Relaxed surfaces of NbHfNO3 (P21)

Miller indices refer to the conventional cell with roughly a = 5.1 Å, b = 5.1 Å, c = 5.3 Å, beta = 99.5°. A slab's termination, or an adsorbate's site, needn't be the most stable one. Unless it was free, the lattice is the bulk crystal's, which may come from another functional.

A (100) slab (10 Hf, 10 N, 10 Nb and 30 O atoms), relaxed in r2SCAN with the first 24 atoms held:
60
Lattice="5.0889 0 0 0 5.294 0 0 0 39.3722" pbc="T T F"
N 1.305 2.965 14.948
O 1.251 0.224 14.964
Nb 2.782 4.103 15.747
Hf 4.842 1.454 15.794
O 3.341 0.523 16.837
O 4.034 3.178 16.897
O 0.796 1.568 17.544
O 1.489 4.207 17.484
Hf 2.297 0.637 18.586
Nb 0.238 3.282 18.633
O 3.795 1.867 19.416
N 3.85 4.42 19.432
N 1.305 2.164 19.94
O 1.251 4.717 19.956
Nb 2.782 3.302 20.739
Hf 4.842 0.653 20.786
O 3.341 5.016 21.829
O 4.034 2.377 21.889
O 0.796 0.767 22.535
O 1.489 3.406 22.475
Nb 0.238 2.482 23.625
Hf 2.297 5.13 23.578
O 3.795 1.066 24.408
N 3.85 3.619 24.424
O 1.306 0.744 7.588
O 0.884 3.415 7.577
Hf 2.159 2.29 8.667
Nb 0.359 4.889 8.677
O 3.795 3.467 9.337
N 3.815 0.744 9.363
N 1.338 3.752 10.04
O 1.25 1.05 10.072
Nb 2.82 4.936 10.731
Hf 4.797 2.269 10.796
O 3.35 1.32 11.844
O 4.047 3.993 11.867
O 1.5 5.006 12.509
O 0.781 2.369 12.55
Hf 2.285 1.438 13.596
Nb 0.248 4.083 13.639
O 3.791 2.666 14.422
N 3.851 5.219 14.437
N 1.307 1.365 24.935
O 1.246 3.918 24.95
Nb 2.793 2.501 25.733
Hf 4.829 5.146 25.776
O 3.325 4.215 26.822
O 4.045 1.578 26.863
O 1.503 2.591 27.505
O 0.806 5.264 27.528
Nb 0.276 1.648 28.641
Hf 2.253 4.315 28.576
O 3.795 0.24 29.3
N 3.883 2.832 29.332
N 1.27 0.546 30.009
O 1.25 3.117 30.035
Nb 2.904 1.695 30.695
Hf 4.704 4.294 30.705
O 3.85 0.546 31.784
O 3.428 3.169 31.795
